Relaxed structures: Mo3Ni on amorphous Al2O3

The learned potential PET-MAD made the oxide and the electrode by melting and quenching. DFT then relaxed the atoms toward forces of 0.1 eV/Å.

A periodic stack of oxide and electrode (Al58Mo63Ni21O87), relaxed in r2SCAN:
229
Lattice="10.5 0 0 0 10.5 0 0 0 27.7406" pbc="T T T"
O 8.538 2.176 0.102
Al 1.302 2.793 0.245
O 0.537 6.356 0.157
O 6.126 6.466 0.329
O 8.563 8.082 0.318
O 4.046 9.98 0.321
Al 8.046 9.882 0.409
O 8.77 5.546 0.467
O 2.969 2.214 0.625
Al 4.37 1.067 0.832
O 10.406 3.666 1.007
Al 4.875 5.461 1.062
O 0.559 1.09 1.16
Al 7.198 7.471 1.254
O 1.682 8.727 1.261
O 3.247 6.026 1.392
O 6.675 9.094 1.506
Al 10.231 5.357 1.577
O 8.266 0.373 1.931
Al 8.885 2.067 1.852
O 5.437 1.065 2.266
O 7.561 3.131 2.504
O 5.539 4.743 2.502
O 0.92 5.927 2.817
O 7.146 6.703 2.837
Al 6.639 10.279 2.81
Al 0.579 0.76 2.879
Al 1.769 9.055 2.9
Al 7.464 4.872 3.042
Al 2.607 6.188 3.01
O 9.206 5.212 3.191
O 10.044 2.099 3.329
Al 6.19 2.283 3.304
O 2.253 0.242 3.371
O 0.069 9.594 3.423
O 2.595 7.783 3.805
O 5.803 9.116 4.047
O 3.191 4.936 4.12
O 7.014 0.982 4.221
Al 5.027 4.726 4.213
Al 10.409 5.881 4.302
Al 6.528 7.484 4.29
O 4.944 2.939 4.391
O 6.899 4.505 4.714
O 5.209 6.406 4.915
Al 10.379 2.761 4.975
Al 10.29 9.148 5.124
Al 2.305 0.518 5.168
O 0.578 4.465 5.225
O 0.276 7.39 5.186
O 1.268 1.846 5.37
O 7.808 7.72 5.389
O 4.031 0.681 5.602
Al 2.171 7.903 5.591
Al 5.101 9.75 5.584
Al 2.341 4.617 5.697
O 1.472 9.536 5.732
Al 7.731 0.979 5.848
O 8.806 2.557 5.778
Al 4.68 2.31 6.038
O 9.032 10.067 5.974
O 3.941 8.505 6.111
Al 7.557 3.791 6.204
O 2.66 6.302 6.313
Al 4.387 6.837 6.428
O 6.57 10.112 6.535
O 6.436 2.372 6.595
O 3.442 3.523 6.561
Al 7.857 8.85 6.691
O 7.926 5.126 7.275
O 5.321 6.502 7.805
O 7.904 7.893 8.136
Al 7.016 6.312 8.343
Mo 3.555 2.761 8.602
Mo 9.528 5.133 8.723
Mo 5.955 1.985 8.825
Ni 4.008 10.39 8.946
Ni 10.353 1.025 8.972
Ni 8.489 2.56 9.169
Mo 0.634 3.391 9.446
Mo 1.142 6.553 9.593
Ni 0.286 9.25 9.678
Mo 4.602 6.875 9.838
Mo 8.963 7.454 10.038
Mo 2.044 1.195 10.154
Mo 8.524 0.121 10.314
Mo 5.709 3.955 10.322
Mo 5.997 9.463 10.337
Mo 3.066 4.144 10.529
Mo 2.589 9.222 10.695
Mo 8.42 4.446 10.807
Mo 4.52 1.202 10.923
Mo 6.668 6.582 11.079
Mo 9.8 2.265 11.345
Mo 7.037 1.899 11.413
Mo 0.349 5.164 11.46
Mo 2.568 6.858 11.628
Ni 0.206 7.845 11.741
Mo 0.285 10.422 11.905
Mo 4.739 8.606 12.225
Mo 7.893 8.886 12.221
Mo 1.802 2.594 12.39
Mo 4.73 5.592 12.38
Mo 8.73 6.382 12.946
Mo 3.083 0.481 13.018
Mo 4.799 2.827 12.967
Ni 6.855 4.495 12.952
Ni 5.918 0.323 13.072
Ni 8.491 0.666 13.066
Ni 1.995 8.658 13.338
Mo 2.689 4.704 13.439
Mo 9.274 3.76 13.551
Mo 0.653 6.347 13.877
Mo 6.275 7.097 13.878
Mo 9.968 9.035 13.874
Mo 0.236 1.402 14.191
Mo 7.284 2.318 14.427
Mo 3.496 6.947 14.522
Ni 0.835 3.829 14.814
Mo 4.377 9.429 14.842
Mo 7.142 9.532 14.847
Ni 2.955 2.543 14.931
Mo 5.082 4.396 15.097
Mo 1.804 10.219 15.305
Mo 7.671 5 15.422
Mo 5.186 1.396 15.478
Mo 8.769 7.517 15.469
Mo 0.954 7.806 15.998
Mo 2.539 5.235 16.257
Mo 5.771 7.136 16.326
Mo 9.767 10.309 16.291
Mo 9.285 2.742 16.409
Mo 10.301 5.364 16.613
Mo 1.259 2.132 16.67
Ni 3.332 0.656 16.973
Mo 7.437 0.684 17.147
Mo 6.702 3.005 17.203
Mo 3.246 8.32 17.208
Mo 5.392 9.615 17.223
Ni 7.736 8.745 17.333
Mo 3.852 3.317 17.422
Ni 7.995 6.375 17.598
Ni 6 5.115 17.67
Ni 3.966 6.03 18.086
Mo 1.109 9.988 18.09
Ni 1.622 6.806 18.264
Mo 9.872 7.966 18.266
Mo 8.685 4.177 18.639
Mo 0.823 4.346 18.613
Ni 5.877 7.591 18.729
Mo 5.034 1.452 18.827
Mo 9.906 1.907 18.754
Mo 2.136 1.969 18.927
Ni 9.015 10.19 18.871
Mo 3.766 9.934 19.241
Ni 7.58 1.688 19.446
Ni 6.673 9.851 19.352
Al 6.221 5.297 19.961
O 1.553 5.843 19.993
O 9.447 7.392 20.301
O 7.744 4.608 20.561
O 5.569 1.986 20.721
Al 3.253 5.705 20.736
O 6.468 6.955 20.651
O 4.749 4.676 20.858
Al 0.297 6.556 21.061
Al 9.129 3.798 21.326
Al 8.024 7.74 21.303
O 7.007 9.212 21.43
Al 6.188 0.372 21.466
O 3.757 7.194 21.663
Al 5.38 8.057 21.697
Al 4.918 3.205 21.826
O 10.28 5.061 21.945
O 4.649 9.793 21.954
O 2.48 5.1 22.314
O 0.993 7.536 22.342
O 3.946 2.054 22.837
O 8.871 3.045 22.837
O 6.609 1.272 22.919
O 8.7 7.37 22.946
Al 2.567 6.822 23.096
Al 0.994 4.722 23.211
O 6.08 7.249 23.166
O 5.582 3.933 23.319
Al 3.837 10.238 23.441
Al 7.955 1.983 23.779
Al 5.49 5.644 23.781
O 2.265 0.507 23.927
Al 10.283 7.355 23.875
Al 2.651 2.241 24.046
O 1.137 3.115 23.957
Al 5.324 2.112 24.248
O 2.996 8.608 24.161
O 1.081 6.141 24.292
O 3.889 6.191 24.32
Al 7.534 7.426 24.383
O 0.016 9.103 24.425
O 9.324 1.161 24.639
O 4.956 0.289 24.681
O 7.593 9.235 24.791
Al 1.626 9.623 24.776
O 6.656 5.935 25.117
O 6.851 2.24 25.164
Al 10.376 2.568 25.155
Al 9.14 9.974 25.2
O 3.814 2.719 25.268
O 9.149 7.1 25.426
Al 3.95 7.572 25.38
Al 6.102 9.84 25.669
O 9.656 3.941 25.836
O 5.376 8.309 25.869
O 0.834 1.844 26.479
O 1.717 9.79 26.509
Al 6.287 5.331 26.688
O 2.931 7.364 26.801
O 9.493 10.102 26.936
O 6.93 0.197 26.973
Al 6.92 2.105 26.956
Al 3.796 3.208 26.99
O 7.144 3.938 27.086
Al 9.487 6.867 27.144
O 2.172 4.202 27.181
O 4.638 4.787 27.173
Al 0.519 0.308 27.337
Al 8.896 3.895 27.378
O 5.229 2.159 27.478
Al 2.204 5.918 27.56
Al 2.767 8.942 27.702

A periodic stack of oxide and electrode (Al58Mo63Ni21O87), relaxed in r2SCAN:
229
Lattice="10.5 0 0 0 10.5 0 0 0 27.6032" pbc="T T T"
O 9.807 1.15 0.067
O 6.913 2.702 0.314
O 6.767 7.783 0.43
Al 2.038 8.176 0.613
O 2.077 10.035 0.574
Al 8.077 1.415 0.748
O 2.348 1.914 0.731
O 3.963 8.305 0.863
Al 0.24 10.234 0.894
Al 6.765 4.394 1.139
O 0.174 3.452 1.249
O 4.935 3.831 1.266
Al 1.301 4.934 1.306
O 2.142 6.609 1.452
O 0.405 8.53 1.549
O 10.237 5.695 1.947
Al 2.392 0.907 2.242
O 6.41 5.903 2.23
Al 6.963 7.568 2.195
O 8.41 1.034 2.4
Al 9.545 4.125 2.422
O 0.643 0.647 2.535
O 7.811 3.987 2.486
Al 10.268 7.312 2.618
Al 4.237 8.628 2.551
Al 3.933 3.669 2.717
O 2.419 4.581 2.76
O 5.952 8.914 2.885
O 8.555 7.731 2.955
Al 2.455 6.3 3.139
O 3.143 9.851 3.239
O 3.458 2.025 3.303
Al 9.763 1.36 3.436
O 3.898 7.167 3.586
Al 6.809 4.938 3.839
O 9.91 3.128 3.86
O 1.043 7.028 3.874
O 4.911 4.376 4.066
O 8.802 5.599 4.484
Al 6.155 9.781 4.513
O 6.566 6.618 4.705
Al 8.251 7.295 4.748
O 5.718 0.96 4.768
Al 3.122 9.508 5.049
O 9.602 0.692 5.079
Al 3.902 1.875 5.079
O 7.328 3.618 5.072
Al 4.938 7.11 5.069
Al 9.062 4.032 5.172
O 7.605 9.08 5.16
O 4.794 8.879 5.278
O 9.762 7.975 5.516
O 2.664 3.4 5.727
Al 0.835 7.144 5.668
O 2.997 0.572 5.832
Al 6.568 2.204 5.793
Al 4.18 4.32 5.797
Al 9.159 9.611 5.793
O 2.137 8.37 5.93
O 4.984 2.812 6.241
O 0.941 5.469 6.163
O 4.374 5.986 6.277
O 9.778 3.395 6.625
Al 9.575 1.51 6.815
Al 1.194 3.734 6.811
O 7.7 1.575 6.957
O 0.887 1.736 7.211
O 9.574 10.188 7.361
Al 2.356 0.797 7.557
Ni 0.899 6.075 8.043
Mo 2.746 8.312 8.012
Mo 4.598 6.754 8.31
Mo 9.308 4.039 8.93
Ni 5.165 9.806 8.935
Ni 8.935 7.182 9.042
Mo 7.324 1.349 9.075
Mo 7.078 5.262 9.079
Ni 1.444 4.014 9.327
Mo 8.906 9.949 9.281
Mo 0.053 1.516 9.507
Mo 0.778 8.305 9.46
Ni 4.024 3.857 9.6
Mo 6.729 7.915 9.718
Mo 2.756 6.171 9.777
Mo 2.823 10.234 9.835
Ni 4.918 1.447 10.211
Mo 0.001 5.853 10.288
Mo 2.414 2.204 10.592
Mo 6.932 3.146 10.688
Mo 5.353 5.569 10.775
Mo 4.176 8.289 10.761
Mo 6.553 10.06 11.046
Mo 10.093 3.175 11.317
Mo 8.077 5.717 11.307
Ni 8.585 1.016 11.435
Mo 0.534 0.065 11.499
Mo 9.17 8.505 11.454
Mo 1.725 8.136 11.774
Mo 1.807 4.704 11.982
Mo 4.323 3.174 12.162
Mo 3.771 0.296 12.361
Mo 6.263 7.812 12.381
Ni 10.353 6.405 12.564
Mo 6.228 1.575 12.734
Mo 3.837 6.119 12.659
Mo 1.827 2.345 13.117
Mo 8.016 3.389 13.347
Ni 7.97 9.565 13.465
Mo 9.848 1.431 13.596
Mo 6.083 5.194 13.566
Mo 8.301 6.739 13.808
Mo 3.309 8.498 13.784
Mo 10.397 8.603 13.966
Ni 5.537 9.933 14.051
Mo 10.164 4.438 14.188
Mo 1.662 6.236 14.16
Mo 1.773 10.429 14.218
Ni 3.353 4.117 14.387
Ni 5.843 3.113 14.838
Mo 5.881 7.612 14.929
Mo 7.346 0.906 15.046
Mo 4.077 1.369 15.149
Mo 1.098 2.598 15.496
Ni 3.825 6.471 15.525
Mo 9.906 0.106 15.8
Ni 9.948 6.632 15.928
Mo 8.767 2.718 16.009
Mo 7.502 5.193 15.981
Mo 1.504 8.082 16.008
Mo 8.069 8.431 15.996
Ni 1.823 5.222 16.317
Mo 3.792 9.166 16.292
Mo 4.465 4.346 16.772
Mo 6.112 10.077 16.893
Mo 1.797 0.358 17.051
Mo 6.361 2.517 17.212
Mo 10.232 4.395 17.183
Ni 2.503 2.928 17.374
Mo 5.769 7.008 17.445
Mo 4.184 1.201 17.71
Mo 10.098 8.886 17.691
Ni 10.407 1.88 17.8
Mo 3.166 6.9 17.915
Mo 8.076 0.77 17.954
Mo 8.486 6.283 18.146
Mo 0.664 6.67 18.345
Ni 8.279 3.546 18.497
Ni 2.115 4.757 18.703
Mo 5.889 4.792 18.71
Mo 7.497 8.425 18.735
Ni 4.65 9.073 18.656
Mo 1.992 9.1 18.779
Ni 10.122 4.811 19.594
Al 3.45 0.58 20.338
O 7.78 0.944 20.288
O 4.795 1.871 20.27
O 5.071 4.496 20.711
O 7.647 8.824 20.723
O 2.192 9.854 20.686
Al 9.099 2.442 20.761
Al 6.104 0.855 20.913
O 10.156 0.983 21.014
O 10.406 3.674 21.061
O 4.845 10.034 21.111
Al 8.841 10.124 21.082
O 2.51 1.99 21.161
Al 3.973 3.176 21.241
Al 7.514 7.224 21.48
O 5.643 7.236 21.601
Al 0.85 10.374 21.633
Al 1.38 3.204 21.799
O 10.22 9.028 21.78
O 2.663 4.417 21.996
O 7.409 5.435 21.996
Al 5.63 5.525 21.988
Al 4.78 8.655 22.194
O 6.393 1.383 22.534
O 8.526 2.796 22.584
O 8.463 10.342 22.828
O 4.356 3.013 23.083
O 8.158 7.63 23.096
Al 8.345 4.471 23.152
O 3.329 8.687 23.308
O 1.27 0.177 23.365
Al 9.395 8.896 23.4
Al 8.009 1.352 23.584
O 1 2.902 23.554
Al 3.461 4.471 23.578
O 4.925 5.487 23.645
O 5.733 8.965 23.651
Al 5.404 1.863 23.868
O 9.75 5.09 24.043
Al 1.869 9.205 24.152
Al 7.092 8.21 24.397
O 0.365 8.319 24.362
Al 0.675 1.432 24.481
Al 0.66 4.271 24.615
O 4.51 0.689 24.707
O 7.425 4.524 24.718
Al 4.319 9.475 24.703
O 9.485 1.107 24.839
O 2.271 5.049 24.781
O 6.822 1.545 24.966
O 8.407 9.116 25.123
Al 5.784 5.256 25.269
O 6.65 6.907 25.521
O 2.727 9.681 25.626
Al 8.864 4.815 25.816
O 4.996 3.812 25.927
O 1.567 1.663 25.988
Al 0.055 7.861 26.049
O 10.302 3.745 26.105
O 5.375 9.221 26.146
Al 9.013 -0.001 26.203
Al 5.962 0.455 26.178
O 9.352 6.601 26.311
Al 2.687 5.777 26.413
O 4.355 6.395 26.429
O 1.64 7.277 26.648
Al 2.81 0.675 26.898
Al 7.733 6.849 26.925
O 10.236 9.372 26.888
O 7.479 0.219 27.153
O 4.618 1.18 27.188
Al 5.116 7.831 27.182
O 7.62 5.137 27.313
Al 0.9 2.743 27.381
Al 5.158 2.857 27.381
O 2.004 4.472 27.369

A periodic stack of oxide and electrode (Al58Mo63Ni21O87), relaxed in r2SCAN:
229
Lattice="10.5 0 0 0 10.5 0 0 0 28.2616" pbc="T T T"
O 8.583 8.561 0.105
O 6.347 0.213 0.329
O 0.911 0.866 0.318
O 5.983 7.575 0.423
O 8.559 2.084 0.51
Al 6.73 6.021 0.617
Al 6.897 9.033 0.697
Al 9.691 7.344 0.776
Al 10.073 1.581 1.204
Al 2.386 1.52 1.322
Al 3.698 6.155 1.272
O 5.247 5.141 1.367
Al 2.255 8.864 1.472
O 8.268 6.465 1.599
O 0.73 7.814 1.699
Al 7.36 1.037 1.77
O 3.357 2.854 2.038
O 6.256 2.328 2.183
O 3.518 7.762 2.2
Al 5.035 3.51 2.319
O 2.418 5.333 2.29
O 7.181 9.687 2.341
O 2.534 10.452 2.288
O 0.837 2.205 2.416
O 9.128 0.91 2.568
Al 1.283 6.533 2.917
O 10.253 5.779 3.315
Al 8.501 6.118 3.272
Al 2.607 3.68 3.459
Al 10.33 1.399 3.746
O 4.358 4.222 3.853
Al 2.515 0.299 4.05
O 8.136 4.531 3.97
Al 7.161 9.116 4.006
Al 3.871 7.912 4.056
O 1.96 7.478 4.234
O 8.262 7.588 4.209
O 5.702 8.114 4.307
O 2.87 1.975 4.473
Al 10.073 4.457 4.536
O 0.791 0.125 4.564
O 1.421 4.381 4.702
O 3.578 9.588 4.759
O 9.986 2.679 4.852
O 7.452 0.004 5.007
Al 4.569 4.927 5.441
O 4.096 6.641 5.39
O 5.582 2.261 5.67
Al 7.66 4.379 5.726
Al 3.904 2.188 5.93
O 6.217 5.402 5.925
O 9.19 5.459 5.946
Al 8.811 7.238 5.914
Al 1.414 7.51 5.899
Al 5.749 7.298 5.962
O 10.254 8.211 5.951
Al 6.943 1.272 6.11
Al 0.361 9.895 6.199
O 3.466 3.884 6.414
O 8.039 2.769 6.465
Al 1.739 4.361 6.515
Al 9.79 2.32 6.647
Al 3.631 9.585 6.605
O 7.355 7.843 6.668
O 1.924 9.039 6.664
O 3.403 0.815 6.936
O 1.613 6.092 6.861
O 9.991 0.629 6.993
O 5.024 8.592 7.08
O 0.552 3.344 7.282
O 6.656 0.349 7.615
Al 6.818 9.084 7.927
Mo 1.605 6.624 8.888
Mo 3.205 0.612 9.007
Mo 5.591 0.923 9.356
Mo 4.721 8.615 9.538
Ni 10.043 7.777 9.601
Mo 5.592 3.582 9.71
Mo 10.187 4.957 9.738
Ni 7.671 5.196 9.917
Mo 9.257 10.383 9.92
Mo 0.694 2.477 9.977
Mo 2.741 4.832 9.985
Ni 5.149 5.969 10.004
Mo 1.594 9.25 9.959
Mo 7.677 7.661 10.118
Ni 3.433 2.43 10.542
Ni 7.712 2.404 10.467
Mo 3.123 7.362 10.998
Mo 7.135 10.254 11.291
Mo 4.051 10.162 11.501
Mo 1.564 0.68 11.639
Ni 5.554 1.921 11.619
Mo 0.528 6.372 11.555
Mo 5.824 7.7 11.743
Mo 1.416 3.712 11.935
Mo 9.134 3.964 11.887
Mo 6.438 4.494 11.933
Mo 9.686 9.008 11.852
Mo 9.65 1.317 12.116
Mo 4.005 5.044 12.246
Ni 1.689 8.786 12.543
Mo 8.305 6.445 12.571
Mo 7.407 1.998 13.123
Mo 3.631 2.171 13.084
Ni 2.105 6.397 13.526
Mo 3.992 8.063 13.462
Mo 5.556 0.134 13.662
Ni 1.142 2.091 13.804
Ni 2.9 0.004 13.978
Mo 10.427 4.723 14.017
Mo 10.359 7.6 13.964
Ni 7.833 4.34 14.111
Mo 6.917 8.185 14.097
Mo 5.72 5.835 14.311
Mo 8.506 10.144 14.275
Mo 0.435 10.342 14.399
Mo 2.702 4.109 14.54
Mo 5.481 3.264 14.565
Mo 9.204 2.309 14.864
Ni 2.068 8.43 15.121
Mo 8.53 6.417 15.349
Ni 3.617 6.668 15.494
Ni 3.717 1.614 15.702
Mo 4.591 9.269 15.656
Mo 6.741 0.917 15.844
Mo 1.155 5.911 15.961
Mo 1.005 2.617 16.188
Ni 9.586 4.352 16.473
Ni 7.505 8.922 16.471
Mo 10.462 8.242 16.555
Mo 1.852 0.028 16.686
Mo 4.053 4.537 16.713
Mo 7.045 4.588 16.71
Mo 5.902 6.857 16.775
Mo 9.569 0.129 16.973
Mo 5.483 2.549 17.448
Mo 3.199 8.15 17.576
Mo 8.585 2.36 17.679
Mo 4.526 0.109 17.84
Mo 9.205 6.477 17.889
Ni 2.845 2.24 18.007
Mo 7.21 0.337 18.312
Mo 0.805 3.958 18.376
Mo 1.79 6.341 18.411
Ni 5.9 8.612 18.512
Ni 8.394 8.682 18.709
Mo 0.251 1.466 18.842
Mo 0.552 8.694 18.926
Ni 8.788 4.306 19.011
Mo 2.549 10.36 19.131
Mo 7.014 6.375 19.223
Mo 6.207 4.109 19.302
Mo 4.226 6.343 19.39
Mo 3.631 4.088 19.46
Ni 10.407 5.913 19.935
Al 8.653 9.988 20.664
O 9.84 0.934 20.832
Al 8.437 2.342 20.808
O 0.162 9.07 21.082
O 7.455 0.786 21.323
O 6.953 3.615 21.368
O 7.054 6.337 21.395
O 3.549 6.858 21.38
O 2.745 10.176 21.388
O 4.839 1.533 21.626
Al 0.81 0.154 21.658
O 3.691 3.937 21.692
O 5.4 9.088 21.709
O 1.51 1.919 21.757
Al 8.275 5.026 21.849
O 9.755 6.202 21.799
Al 3.639 8.603 21.805
Al 5.321 3.232 21.942
Al 3.149 1.364 22.038
O 9.374 3.455 21.975
Al 5.976 0.257 22.105
Al 6.722 7.902 22.058
Al 9.857 7.934 22.113
O 8.28 8.783 22.093
Al 2.935 5.417 22.338
Al 0.548 3.224 22.515
O 1.262 4.878 22.821
O 0.891 10.261 23.405
O 3.219 8.293 23.514
Al 10.352 5.85 23.643
O 0.267 7.619 23.631
O 5.471 3.133 23.723
O 8.429 5.507 23.702
O 3.177 1.386 23.8
O 6.211 7.563 23.754
O 5.738 0.25 23.857
O 3.819 5.62 23.906
O 0.554 2.586 24.175
Al 4.506 7.228 24.385
Al 1.587 8.661 24.387
Al 1.58 0.981 24.539
Al 4.745 1.672 24.637
Al 7.275 6.425 24.718
Al 4.832 4.401 24.8
O 0.141 5.287 25.37
O 5.868 5.643 25.392
Al 5.746 9.731 25.384
O 2.107 9.966 25.532
O 3.992 3.126 25.68
Al 0.386 3.405 25.761
O 1.975 7.338 25.767
O 4.591 8.323 25.824
O 8.462 6.97 25.946
O 7.283 9.419 26.003
O 4.925 0.627 26.109
O 1.405 1.729 26.239
O 10.248 9.53 26.535
O 9.303 3.593 26.566
Al 8.729 8.727 26.555
Al 9.189 5.466 26.683
Al 1.461 5.95 26.812
Al 2.787 2.723 26.852
O 1.724 4.146 26.899
Al 3.156 8.086 26.872
Al 1.188 10.365 27.045
O 6.287 2.709 27.272
Al 7.87 3.222 27.599
Al 5.333 1.341 27.665
O 7.731 5.028 27.795
O 10.405 6.263 27.793
O 2.99 6.543 27.919
O 2.409 9.229 28.02
O 3.528 1.706 28.105

A periodic stack of oxide and electrode (Al58Mo63Ni21O87), relaxed in r2SCAN:
229
Lattice="10.5 0 0 0 10.5 0 0 0 27.3755" pbc="T T T"
O 8.314 0.084 0.199
Al 4.99 4.882 0.449
O 5.492 3.131 0.586
Al 7.718 6.822 0.605
O 8.279 2.477 0.707
O 5.971 6.266 0.696
O 3.28 5.018 0.948
O 3.831 8.312 0.967
Al 2.2 7.415 1.149
O 4.634 0.524 1.188
O 0.77 6.215 1.216
Al 3.021 10.01 1.264
Al 0.816 1.909 1.433
O 6.915 8.334 1.55
O 1.478 9.02 1.625
Al 6.921 2.963 1.723
Al 8.482 0.771 1.805
O 1.611 3.322 1.946
Al 5.28 7.747 1.957
O 2.189 0.922 2.073
O 8.668 6.75 2.152
O 6.917 1.313 2.521
O 10.001 1.494 2.527
Al 2.248 4.928 2.499
O 9.052 9.695 2.473
O 6.738 4.301 2.74
Al 10.267 6.307 2.72
O 2.731 6.709 2.777
Al 0.25 9.347 2.843
Al 5.372 0.494 2.882
Al 8.107 8.282 2.869
O 5.083 9.252 3.172
Al 2.705 2.276 3.28
O 3.402 3.946 3.507
O 5.264 6.692 3.51
O 0.718 5.146 3.611
O 10.403 7.811 3.659
O 4.25 1.474 3.833
Al 6.567 5.43 4.053
Al 10.425 1.319 4.263
Al 3.546 7.129 4.369
O 0.383 10.143 4.4
O 7.495 8.332 4.516
O 1.493 2.048 4.611
O 8.079 5.876 4.814
Al 5.879 8.962 4.77
O 6.166 0.213 5.002
O 8.935 2.001 5.047
O 2.364 8.341 4.973
Al 3.952 4.327 5.136
Al 1.098 5.378 5.312
O 5.636 4.721 5.441
O 2.882 5.712 5.359
Al 0.587 8.486 5.358
Al 4.674 1.456 5.627
Al 8.635 7.25 5.72
Al 7.444 1.189 5.785
O 4.678 8.123 5.762
O 0.152 6.703 5.934
O 3.537 2.882 6.021
O 0.624 3.908 6.159
O 9.432 8.82 6.204
O 6.162 2.304 6.303
Al 1.809 2.469 6.44
Al 9.59 3.029 6.426
Al 3.106 9.099 6.45
O 3.727 0.244 6.46
O 0.14 1.554 6.939
O 1.224 9.393 6.887
O 8.248 3.944 7.022
Al 6.431 3.984 6.961
O 8.284 0.461 7.088
Al 9.961 10.256 7.255
Ni 5.169 7.342 7.599
Ni 0.288 6.278 7.912
Ni 8.941 8.002 8.088
Ni 3.962 0.317 8.457
Mo 8.392 5.461 8.593
Mo 1.353 8.415 8.716
Ni 7.568 10.145 8.653
Ni 2.662 2.537 8.843
Ni 5.876 5.432 8.892
Ni 3.523 6.053 8.924
Mo 0.327 1.941 9.076
Ni 5.79 1.753 9.184
Mo 3.748 8.518 9.272
Mo 1.52 4.758 9.364
Mo 6.88 7.798 9.458
Ni 9.848 9.91 9.694
Mo 1.742 0.176 9.976
Ni 7.03 3.617 10.097
Mo 4.371 3.89 10.13
Mo 9.926 7.052 10.195
Mo 9.628 3.677 10.256
Mo 8.048 1.272 10.385
Mo 5.745 9.958 10.376
Mo 3.974 1.307 10.823
Ni 2.224 6.978 10.789
Mo 7.71 5.927 11.018
Mo 4.925 6.841 10.97
Ni 1.775 2.805 11.084
Mo 8.505 8.838 11.548
Ni 0.465 5.281 11.555
Ni 3.477 9.127 11.648
Ni 6.024 2.056 11.657
Mo 0.841 8.846 11.667
Mo 10.082 1.21 11.885
Mo 2.986 5.011 12.072
Mo 5.737 4.433 12.256
Ni 5.944 8.619 12.47
Mo 8.406 3.829 12.643
Mo 2.019 0.655 12.655
Mo 7.498 0.377 12.829
Mo 4.794 0.171 13.18
Mo 0.588 3.473 13.182
Ni 3.848 7.351 13.193
Mo 1.39 6.825 13.341
Mo 9.306 6.364 13.445
Mo 3.304 2.841 13.46
Mo 6.724 6.514 13.513
Mo 10.171 9.661 13.788
Mo 5.972 2.476 14.121
Mo 2.47 9.231 14.27
Mo 7.755 8.802 14.442
Mo 8.807 2.011 14.461
Mo 4.346 5.336 14.491
Mo 0.934 1.578 14.964
Mo 7.139 4.582 15.085
Mo 1.846 4.753 15.063
Mo 5.179 8.462 15.052
Mo 3.579 0.971 15.41
Mo 0.066 7.57 15.604
Mo 6.305 0.486 15.714
Mo 9.767 4.302 15.696
Mo 2.77 7.253 15.973
Mo 8.999 10.47 16.083
Mo 8.039 6.891 16.215
Mo 4.54 3.335 16.264
Mo 1.201 9.856 16.477
Mo 7.499 2.559 16.833
Mo 5.524 6.249 16.794
Ni 1.992 3.015 16.973
Mo 3.999 9.501 17.132
Mo 10.207 2.135 17.196
Mo 3.039 5.392 17.542
Mo 0.488 5.854 17.517
Mo 6.733 9.068 17.507
Ni 5.247 1.281 17.819
Mo 8.184 5.101 17.929
Mo 9.329 8.543 17.932
Mo 2.565 0.833 18.132
Mo 5.91 4.042 18.168
Mo 1.48 8.046 18.355
Mo 7.743 0.763 18.542
Ni 4.147 7.467 18.465
Mo 10.411 0.135 18.625
Mo 6.616 7.05 18.979
O 9.517 5.529 19.61
O 2.978 0.552 20.305
Al 10.364 7.1 20.285
O 0.142 0.322 20.638
O 7.958 1.538 20.729
O 1.536 8.144 20.715
Al 1.64 9.939 20.708
Al 9.192 4.497 20.967
Al 9.622 1.53 21.241
O 5.1 2.832 21.221
O 10.344 3.174 21.194
O 7.486 4.194 21.211
Al 3.71 1.711 21.322
O 6.49 7.105 21.394
Al 6.814 2.599 21.505
O 0.922 5.808 21.525
O 9.296 7.82 21.464
O 2.746 3.162 21.743
Al 1.264 4.045 21.872
Al 2.278 7.068 21.968
O 3.544 5.764 22.094
O 3.799 8.219 22.188
Al 7.792 8.256 22.166
Al 4.267 4.131 22.253
Al 7.368 5.701 22.41
Al 4.956 6.869 22.546
O 9.108 5.33 22.564
O 1.788 10.214 22.565
O 7.346 9.785 22.745
O 5.765 5.094 22.842
O 4.232 0.794 22.853
O 9.636 1.04 22.985
Al 3.436 9.706 23.012
O 6.776 1.971 23.25
Al 0.071 5.974 23.421
Al 7.966 0.642 23.545
O 0.891 4.319 23.564
O 7.557 7.17 23.594
O 1.358 7.305 23.603
Al 0.644 0.439 23.718
O 4.469 3.432 23.946
Al 5.142 1.816 24.027
O 5.041 6.812 24.404
O 1.216 1.849 24.693
Al 5.245 4.989 24.692
O 3.331 9.126 24.664
Al 0.455 3.449 25.015
O 9.931 5.875 25.09
Al 6.648 7.309 25.121
Al 1.709 8.325 25.082
O 0.829 9.908 25.145
O 8.193 0.481 25.275
O 6.904 5.273 25.373
O 9.239 3.184 25.535
O 4.967 1.069 25.66
Al 8.569 4.878 25.753
O 5.955 9.075 25.755
Al 4.374 9.809 25.907
Al 1.636 0.905 26.191
O 4.291 4.713 26.161
O 1.143 4.431 26.354
O 7.894 7.812 26.404
Al 7.587 9.587 26.37
O 1.531 7.348 26.55
Al 8.915 1.623 26.633
Al 0.245 6.01 26.82
O 2.893 10.301 26.849
O 2.871 2.345 26.867
Al 2.753 4.108 26.891
O 0.239 1.426 27.19
Al 4.503 1.778 27.305
O 8.952 5.576 27.314
